Relaxed structures from a DFT study of an adlayer of C6H6 on Si-terminated tetragonal MoSi2(112)

They can include metastable forms and reference structures, such as a clean host or a free molecule. Learned potentials proposed many of the starting structures, and made any amorphous part.

A slab (C18H18Mo24Si60), relaxed in rev-vdW-DF2 with the first 48 atoms held:
120
Lattice="12.8556 0 0 -3.222 9.6417 0 0 0 27.5" pbc="T T F"
Si 3.178 3.18 6
Si 9.606 3.18 6
Si -0.039 6.394 6
Si 6.389 6.394 6
Si 3.172 9.608 6
Si 9.6 9.608 6
Si 5.609 2.397 6.673
Si 12.036 2.397 6.673
Si 2.392 5.611 6.673
Si 8.82 5.611 6.673
Si -0.825 8.825 6.673
Si 5.603 8.825 6.673
Mo 1.581 1.583 7.321
Mo 8.009 1.583 7.321
Mo 4.793 4.797 7.321
Mo 11.22 4.797 7.321
Mo 1.576 8.011 7.321
Mo 8.004 8.011 7.321
Si 3.982 0.769 7.968
Si 10.41 0.769 7.968
Si 0.765 3.983 7.968
Si 7.193 3.983 7.968
Si 3.977 7.197 7.968
Si 10.404 7.197 7.968
Si 3.196 3.199 8.641
Si 9.624 3.199 8.641
Si -0.02 6.413 8.641
Si 6.407 6.413 8.641
Si 3.191 9.627 8.641
Si 9.619 9.627 8.641
Mo 5.597 2.385 9.289
Mo 12.024 2.385 9.289
Mo 2.38 5.599 9.289
Mo 8.808 5.599 9.289
Mo -0.836 8.813 9.289
Mo 5.591 8.813 9.289
Si 1.57 1.571 9.937
Si 7.997 1.571 9.937
Si 4.781 4.785 9.937
Si 11.209 4.785 9.937
Si 1.564 7.999 9.937
Si 7.992 7.999 9.937
Si 4 0.787 10.609
Si 10.428 0.787 10.609
Si 0.784 4.001 10.609
Si 7.212 4.001 10.609
Si 3.995 7.215 10.609
Si 10.423 7.215 10.609
Mo 3.189 3.19 11.262
Mo 9.616 3.19 11.26
Mo -0.028 6.404 11.26
Mo 6.4 6.404 11.262
Mo 3.183 9.618 11.26
Mo 9.612 9.618 11.262
Si 5.609 2.403 11.855
Si 12.038 2.401 11.854
Si 2.394 5.615 11.853
Si 8.82 5.617 11.854
Si -0.825 8.832 11.855
Si 5.605 8.829 11.853
Si 1.589 1.574 12.737
Si 8.02 1.578 12.727
Si 4.8 4.787 12.736
Si 11.231 4.791 12.726
Si 1.587 8.005 12.726
Si 8.011 8.002 12.736
Mo 4.025 0.808 13.166
Mo 10.45 0.808 13.163
Mo 0.806 4.022 13.162
Mo 7.235 4.022 13.165
Mo -2.409 7.236 13.165
Mo 4.017 7.236 13.161
Si 3.217 3.164 13.86
Si 9.648 3.162 13.86
Si 0.003 6.374 13.861
Si 6.428 6.379 13.861
Si 3.215 9.589 13.86
Si 9.64 9.592 13.861
Si -0.655 2.34 14.338
Si 5.794 2.323 14.337
Si 9.004 5.537 14.336
Si 2.556 5.553 14.337
Si -0.635 8.747 14.337
Si 5.765 8.77 14.338
H 8.317 1.81 16.186
H -1.354 5.015 16.191
H 1.911 8.219 16.19
C 8.855 2.345 16.974
C -0.809 5.557 16.97
H 4.024 7.199 17.002
C 2.489 8.715 16.976
H 10.447 0.892 17.072
H 7.402 3.937 17.088
H 0.774 4.095 17.079
H -2.251 7.159 17.071
H 4.324 0.717 17.163
C 3.669 8.134 17.444
C 5.249 0.268 17.534
C 10.046 1.822 17.484
C 8.334 3.533 17.493
C 0.38 5.032 17.481
C -1.32 6.754 17.476
C 10.709 2.482 18.52
C 9 4.192 18.528
C 1.054 5.7 18.505
C -0.644 7.422 18.499
C 4.384 8.743 18.477
C 5.966 0.876 18.567
H 5.31 8.292 18.841
H 11.644 2.078 18.916
H 8.598 5.125 18.93
H 1.987 5.295 18.901
H -1.038 8.362 18.892
C 7.143 0.292 19.04
H 5.612 1.814 18.999
C 10.186 3.666 19.043
C 0.541 6.894 19.015
H 7.712 0.779 19.834
H 10.717 4.191 19.839
H 1.08 7.427 19.801

A slab (C18H18Mo24Si60), relaxed in rev-vdW-DF2 with the first 48 atoms held:
120
Lattice="12.8556 0 0 -3.222 9.6417 0 0 0 27.5" pbc="T T F"
Si 3.178 3.18 6
Si 9.606 3.18 6
Si -0.039 6.394 6
Si 6.389 6.394 6
Si 3.172 9.608 6
Si 9.6 9.608 6
Si 5.609 2.397 6.673
Si 12.036 2.397 6.673
Si 2.392 5.611 6.673
Si 8.82 5.611 6.673
Si -0.825 8.825 6.673
Si 5.603 8.825 6.673
Mo 1.581 1.583 7.321
Mo 8.009 1.583 7.321
Mo 4.793 4.797 7.321
Mo 11.22 4.797 7.321
Mo 1.576 8.011 7.321
Mo 8.004 8.011 7.321
Si 3.982 0.769 7.968
Si 10.41 0.769 7.968
Si 0.765 3.983 7.968
Si 7.193 3.983 7.968
Si 3.977 7.197 7.968
Si 10.404 7.197 7.968
Si 3.196 3.199 8.641
Si 9.624 3.199 8.641
Si -0.02 6.413 8.641
Si 6.407 6.413 8.641
Si 3.191 9.627 8.641
Si 9.619 9.627 8.641
Mo 5.597 2.385 9.289
Mo 12.024 2.385 9.289
Mo 2.38 5.599 9.289
Mo 8.808 5.599 9.289
Mo -0.836 8.813 9.289
Mo 5.591 8.813 9.289
Si 1.57 1.571 9.937
Si 7.997 1.571 9.937
Si 4.781 4.785 9.937
Si 11.209 4.785 9.937
Si 1.564 7.999 9.937
Si 7.992 7.999 9.937
Si 4 0.787 10.609
Si 10.428 0.787 10.609
Si 0.784 4.001 10.609
Si 7.212 4.001 10.609
Si 3.995 7.215 10.609
Si 10.423 7.215 10.609
Mo 3.181 3.188 11.227
Mo 6.392 6.402 11.227
Mo 9.603 9.616 11.227
Mo 9.627 3.188 11.271
Mo -0.017 6.402 11.27
Mo 3.194 9.616 11.27
Si 5.623 2.399 11.886
Si 11.998 2.394 11.856
Si 2.354 5.608 11.855
Si 8.834 5.613 11.885
Si -0.81 8.826 11.885
Si 5.567 8.82 11.857
Si 1.649 1.601 12.574
Si 4.86 4.816 12.578
Si 8.069 8.029 12.577
Si 7.992 1.59 12.799
Si 11.204 4.802 12.801
Si 1.559 8.016 12.801
Mo 4.033 0.844 13.114
Mo 7.245 4.058 13.113
Mo -2.4 7.271 13.113
Mo 10.432 0.752 13.183
Mo 0.788 3.965 13.182
Mo 3.999 7.181 13.18
Si 9.573 3.154 13.881
Si -0.071 6.367 13.881
Si 3.14 9.582 13.88
Si -0.468 2.012 14.222
Si 2.741 5.229 14.22
Si 5.938 8.458 14.229
Si 5.397 2.793 14.403
Si 8.622 5.99 14.405
Si -1.032 9.208 14.4
Si 2.863 2.754 14.498
Si 6.087 5.983 14.49
Si 9.285 9.179 14.498
H 1.174 2.025 16.125
H 4.381 5.265 16.1
H 7.594 8.444 16.117
C 2.476 0.29 16.193
C 2.256 1.824 16.224
C 5.677 3.527 16.195
C 5.462 5.063 16.212
C 8.905 6.716 16.198
C 8.677 8.25 16.222
H 7.427 2.162 16.543
H 10.668 5.363 16.529
H 1.011 8.567 16.511
H 4.858 3.095 16.804
C 6.963 3.107 16.841
H 8.093 6.273 16.809
C 10.199 6.304 16.834
H -1.558 9.49 16.806
C 0.549 9.51 16.822
C 2.73 2.427 17.489
C 5.922 5.674 17.478
C 9.141 8.86 17.487
H 11.946 0.192 17.767
C 4.305 0.596 17.828
H 2.319 3.401 17.776
C 7.485 3.84 17.85
H 5.512 6.653 17.751
C -2.133 7.038 17.841
H 5.213 0.259 18.333
C 3.68 1.834 18.256
C 6.86 5.084 18.261
C -2.766 8.276 18.261
H 8.387 3.504 18.368
H -1.225 6.708 18.352
H 4.031 2.321 19.168
H 7.202 5.577 19.174
H -2.421 8.768 19.173

A slab (C18H18Mo24Si60), relaxed in rev-vdW-DF2 with the first 48 atoms held:
120
Lattice="12.8556 0 0 -3.222 9.6417 0 0 0 27.5" pbc="T T F"
Si 3.178 3.18 6
Si 9.606 3.18 6
Si -0.039 6.394 6
Si 6.389 6.394 6
Si 3.172 9.608 6
Si 9.6 9.608 6
Si 5.609 2.397 6.673
Si 12.036 2.397 6.673
Si 2.392 5.611 6.673
Si 8.82 5.611 6.673
Si -0.825 8.825 6.673
Si 5.603 8.825 6.673
Mo 1.581 1.583 7.321
Mo 8.009 1.583 7.321
Mo 4.793 4.797 7.321
Mo 11.22 4.797 7.321
Mo 1.576 8.011 7.321
Mo 8.004 8.011 7.321
Si 3.982 0.769 7.968
Si 10.41 0.769 7.968
Si 0.765 3.983 7.968
Si 7.193 3.983 7.968
Si 3.977 7.197 7.968
Si 10.404 7.197 7.968
Si 3.196 3.199 8.641
Si 9.624 3.199 8.641
Si -0.02 6.413 8.641
Si 6.407 6.413 8.641
Si 3.191 9.627 8.641
Si 9.619 9.627 8.641
Mo 5.597 2.385 9.289
Mo 12.024 2.385 9.289
Mo 2.38 5.599 9.289
Mo 8.808 5.599 9.289
Mo -0.836 8.813 9.289
Mo 5.591 8.813 9.289
Si 1.57 1.571 9.937
Si 7.997 1.571 9.937
Si 4.781 4.785 9.937
Si 11.209 4.785 9.937
Si 1.564 7.999 9.937
Si 7.992 7.999 9.937
Si 4 0.787 10.609
Si 10.428 0.787 10.609
Si 0.784 4.001 10.609
Si 7.212 4.001 10.609
Si 3.995 7.215 10.609
Si 10.423 7.215 10.609
Mo 3.187 3.19 11.263
Mo 9.617 3.187 11.267
Mo -0.027 6.401 11.266
Mo 6.398 6.404 11.262
Mo 3.184 9.615 11.266
Mo 9.609 9.618 11.262
Si 5.605 2.408 11.839
Si 8.816 5.622 11.838
Si -0.827 8.835 11.839
Si 12.037 2.401 11.858
Si 2.393 5.615 11.857
Si 5.604 8.828 11.857
Si 1.59 1.573 12.73
Si 8.026 1.567 12.719
Si 4.801 4.785 12.731
Si 11.237 4.782 12.72
Si 1.591 7.995 12.723
Si 8.013 8 12.731
Mo 4.024 0.809 13.162
Mo 10.453 0.809 13.174
Mo 0.808 4.023 13.175
Mo 7.236 4.023 13.162
Mo -2.409 7.238 13.161
Mo 4.02 7.236 13.175
Si 3.224 3.146 13.861
Si 9.646 3.143 13.865
Si 0 6.36 13.863
Si 6.436 6.36 13.859
Si 3.212 9.571 13.862
Si 9.648 9.576 13.858
Si -0.596 2.296 14.345
Si 5.856 2.286 14.303
Si 2.616 5.509 14.344
Si 9.065 5.501 14.302
Si -0.588 8.72 14.306
Si 5.829 8.721 14.344
H 4.419 0.831 16.462
H 7.579 4.143 16.465
H -2.506 7.597 16.476
H 6.477 6.271 17.115
C 4.929 1.449 17.203
H 3.411 2.986 17.169
C 8.036 4.78 17.224
H -0.376 6.519 17.164
C -1.856 8.093 17.199
H 6.578 0.073 17.442
H 0.057 0.154 17.436
H 9.711 3.454 17.545
C 4.349 2.651 17.621
C 7.403 5.965 17.61
C -0.664 7.479 17.6
C 6.128 1.012 17.775
C -2.234 9.318 17.755
C 9.22 4.38 17.852
C 4.959 3.407 18.622
C 7.945 6.742 18.633
C 0.14 8.085 18.566
C 1.793 0.28 18.721
C 6.737 1.77 18.776
H 4.512 4.348 18.947
C 9.759 5.158 18.878
H 1.073 7.611 18.877
H 7.455 7.671 18.934
C -0.246 9.302 19.131
H 1.504 1.24 19.155
H 7.675 1.435 19.222
C 6.15 2.963 19.203
C 9.118 6.335 19.272
H 10.684 4.852 19.369
H 3.612 0.141 19.878
H 6.635 3.562 19.976
H 9.549 6.95 20.064

A slab (C24H24Mo24Si60), relaxed in rev-vdW-DF2 with the first 48 atoms held:
132
Lattice="12.8556 0 0 -3.222 9.6417 0 0 0 27.5" pbc="T T F"
Si 3.178 3.18 6
Si 9.606 3.18 6
Si -0.039 6.394 6
Si 6.389 6.394 6
Si 3.172 9.608 6
Si 9.6 9.608 6
Si 5.609 2.397 6.673
Si 12.036 2.397 6.673
Si 2.392 5.611 6.673
Si 8.82 5.611 6.673
Si -0.825 8.825 6.673
Si 5.603 8.825 6.673
Mo 1.581 1.583 7.321
Mo 8.009 1.583 7.321
Mo 4.793 4.797 7.321
Mo 11.22 4.797 7.321
Mo 1.576 8.011 7.321
Mo 8.004 8.011 7.321
Si 3.982 0.769 7.968
Si 10.41 0.769 7.968
Si 0.765 3.983 7.968
Si 7.193 3.983 7.968
Si 3.977 7.197 7.968
Si 10.404 7.197 7.968
Si 3.196 3.199 8.641
Si 9.624 3.199 8.641
Si -0.02 6.413 8.641
Si 6.407 6.413 8.641
Si 3.191 9.627 8.641
Si 9.619 9.627 8.641
Mo 5.597 2.385 9.289
Mo 12.024 2.385 9.289
Mo 2.38 5.599 9.289
Mo 8.808 5.599 9.289
Mo -0.836 8.813 9.289
Mo 5.591 8.813 9.289
Si 1.57 1.571 9.937
Si 7.997 1.571 9.937
Si 4.781 4.785 9.937
Si 11.209 4.785 9.937
Si 1.564 7.999 9.937
Si 7.992 7.999 9.937
Si 4 0.787 10.609
Si 10.428 0.787 10.609
Si 0.784 4.001 10.609
Si 7.212 4.001 10.609
Si 3.995 7.215 10.609
Si 10.423 7.215 10.609
Mo 3.203 3.196 11.214
Mo 12.817 0.011 11.298
Mo 9.629 3.153 11.265
Mo -0.011 6.402 11.263
Mo 6.411 6.44 11.293
Mo 3.192 9.616 11.275
Si 11.973 2.459 11.841
Si 5.604 2.391 11.891
Si 2.378 5.559 11.883
Si 8.814 5.603 11.885
Si -0.796 8.803 11.896
Si 5.513 8.89 11.87
Si 1.765 1.62 12.528
Si 8.166 7.975 12.491
Si 4.816 4.803 12.572
Si 7.969 1.59 12.695
Si 11.251 4.782 12.813
Si 1.519 7.98 12.75
Mo 4.035 0.81 13.108
Mo 0.79 3.945 13.147
Mo 7.233 3.996 13.104
Mo -2.379 7.225 13.128
Mo 3.957 7.146 13.181
Mo 10.372 0.684 13.377
Si 9.576 3.241 13.783
Si -0.131 1.395 13.885
Si -0.057 6.36 13.909
Si 6.255 7.867 13.896
Si 3.038 9.47 13.894
Si 2.425 5.482 14.325
Si 5.472 2.639 14.443
Si 2.975 2.914 14.387
Si 9.037 5.565 14.419
Si -1.225 9.391 14.385
Si 5.979 5.62 14.598
Si 9.148 8.653 14.707
H 8.255 0.558 15.194
C 9.862 2.013 15.419
C 9.287 0.665 15.556
H 8.995 2.718 15.616
H 1.083 2.35 15.823
C 2.124 2.079 16.078
H 11.614 3.206 16.082
C 2.222 0.54 16.162
H 4.267 4.988 16.223
C 11 2.33 16.309
C 5.594 3.266 16.302
C 5.35 4.798 16.34
C 8.944 6.125 16.301
C 8.824 7.656 16.471
H 8.004 5.651 16.627
H 7.771 7.918 16.648
H 1.323 0.196 16.716
H 0.649 8.758 16.727
H 4.727 2.776 16.775
C 6.283 9.63 16.809
H 7.175 1.812 16.894
H 10.152 4.392 16.915
C 3.411 0.084 16.952
C 10.069 5.474 17.012
H 5.67 8.748 17.018
C 6.797 2.824 17.067
C 11.191 1.612 17.448
C 2.447 2.724 17.37
H 2.067 3.736 17.547
C 5.817 5.442 17.589
C 9.673 8.207 17.552
C 10.358 0.483 17.755
C -1.916 6.142 17.799
H 5.404 6.426 17.837
H 9.454 9.221 17.889
C 3.837 0.825 18
H 11.983 1.905 18.142
C 7.319 3.578 18.062
C -2.156 7.531 18.119
C 3.231 2.113 18.295
H -1.097 5.61 18.29
C 6.743 4.87 18.395
H 4.659 0.474 18.629
H 8.157 3.202 18.654
H 7.23 9.632 18.724
H -1.543 8.017 18.881
H 3.485 2.622 19.227
H 7.091 5.39 19.29

A slab (C24H24Mo24Si60), relaxed in rev-vdW-DF2 with the first 48 atoms held:
132
Lattice="12.8556 0 0 -3.222 9.6417 0 0 0 27.5" pbc="T T F"
Si 3.178 3.18 6
Si 9.606 3.18 6
Si -0.039 6.394 6
Si 6.389 6.394 6
Si 3.172 9.608 6
Si 9.6 9.608 6
Si 5.609 2.397 6.673
Si 12.036 2.397 6.673
Si 2.392 5.611 6.673
Si 8.82 5.611 6.673
Si -0.825 8.825 6.673
Si 5.603 8.825 6.673
Mo 1.581 1.583 7.321
Mo 8.009 1.583 7.321
Mo 4.793 4.797 7.321
Mo 11.22 4.797 7.321
Mo 1.576 8.011 7.321
Mo 8.004 8.011 7.321
Si 3.982 0.769 7.968
Si 10.41 0.769 7.968
Si 0.765 3.983 7.968
Si 7.193 3.983 7.968
Si 3.977 7.197 7.968
Si 10.404 7.197 7.968
Si 3.196 3.199 8.641
Si 9.624 3.199 8.641
Si -0.02 6.413 8.641
Si 6.407 6.413 8.641
Si 3.191 9.627 8.641
Si 9.619 9.627 8.641
Mo 5.597 2.385 9.289
Mo 12.024 2.385 9.289
Mo 2.38 5.599 9.289
Mo 8.808 5.599 9.289
Mo -0.836 8.813 9.289
Mo 5.591 8.813 9.289
Si 1.57 1.571 9.937
Si 7.997 1.571 9.937
Si 4.781 4.785 9.937
Si 11.209 4.785 9.937
Si 1.564 7.999 9.937
Si 7.992 7.999 9.937
Si 4 0.787 10.609
Si 10.428 0.787 10.609
Si 0.784 4.001 10.609
Si 7.212 4.001 10.609
Si 3.995 7.215 10.609
Si 10.423 7.215 10.609
Mo 3.202 3.196 11.213
Mo 12.814 0.011 11.301
Mo 9.632 3.153 11.269
Mo -0.01 6.401 11.26
Mo 6.412 6.439 11.297
Mo 3.189 9.617 11.281
Si 11.98 2.457 11.838
Si 5.598 2.391 11.894
Si 2.371 5.558 11.883
Si 8.814 5.601 11.89
Si -0.801 8.806 11.896
Si 5.51 8.888 11.865
Si 1.755 1.617 12.53
Si 8.175 7.972 12.5
Si 4.83 4.805 12.577
Si 7.973 1.595 12.662
Si 1.512 7.976 12.725
Si 11.251 4.787 12.798
Mo 4.028 0.82 13.115
Mo 7.241 3.983 13.105
Mo -2.381 7.221 13.116
Mo 0.789 3.94 13.152
Mo 3.953 7.145 13.182
Mo 10.359 0.674 13.388
Si 9.592 3.201 13.792
Si -0.144 1.405 13.899
Si -0.043 6.348 13.893
Si 6.255 7.856 13.877
Si 2.993 9.433 13.902
Si 2.522 5.39 14.317
Si 2.95 2.876 14.43
Si 9.07 5.509 14.43
Si -1.22 9.375 14.391
Si 5.474 2.646 14.45
Si 6.053 5.626 14.607
Si 9.161 8.647 14.735
H 8.146 0.484 15.081
C 9.163 0.572 15.496
C 9.735 1.918 15.467
H 8.866 2.639 15.562
H 1.063 2.312 15.889
C 2.107 2.035 16.124
C 2.208 0.494 16.185
H -1.553 5.016 16.153
C 5.601 3.292 16.315
C 5.433 4.837 16.349
H 4.357 5.082 16.299
C 9.338 6.093 16.262
H 11.345 3.132 16.384
C 10.764 2.215 16.475
C 8.913 7.569 16.475
C 10.769 5.836 16.64
H 7.818 7.607 16.586
H 1.318 0.136 16.75
H 0.654 8.713 16.694
C 6.104 9.439 16.699
H 4.712 2.84 16.786
H 5.503 8.53 16.796
C 3.416 0.033 16.944
H 7.068 1.738 16.917
H 8.689 5.46 16.898
C 6.79 2.787 17.058
C 2.458 2.663 17.416
C 6.03 5.482 17.544
C 10.898 1.423 17.571
H 2.078 3.671 17.617
C -1.462 6.572 17.581
C 10.102 0.237 17.73
C 9.56 8.162 17.673
H 5.686 6.489 17.8
H -0.433 6.34 17.871
C 3.871 0.764 17.987
C 7.438 3.536 17.978
H 9.098 9.042 18.117
C -2.149 7.679 18.208
C 3.268 2.045 18.314
C 6.986 4.883 18.291
H 11.609 1.706 18.352
H 8.276 3.114 18.538
H 4.71 0.408 18.59
H 6.923 9.318 18.665
H 7.426 5.405 19.143
H -1.703 8.169 19.076
H 3.541 2.543 19.246
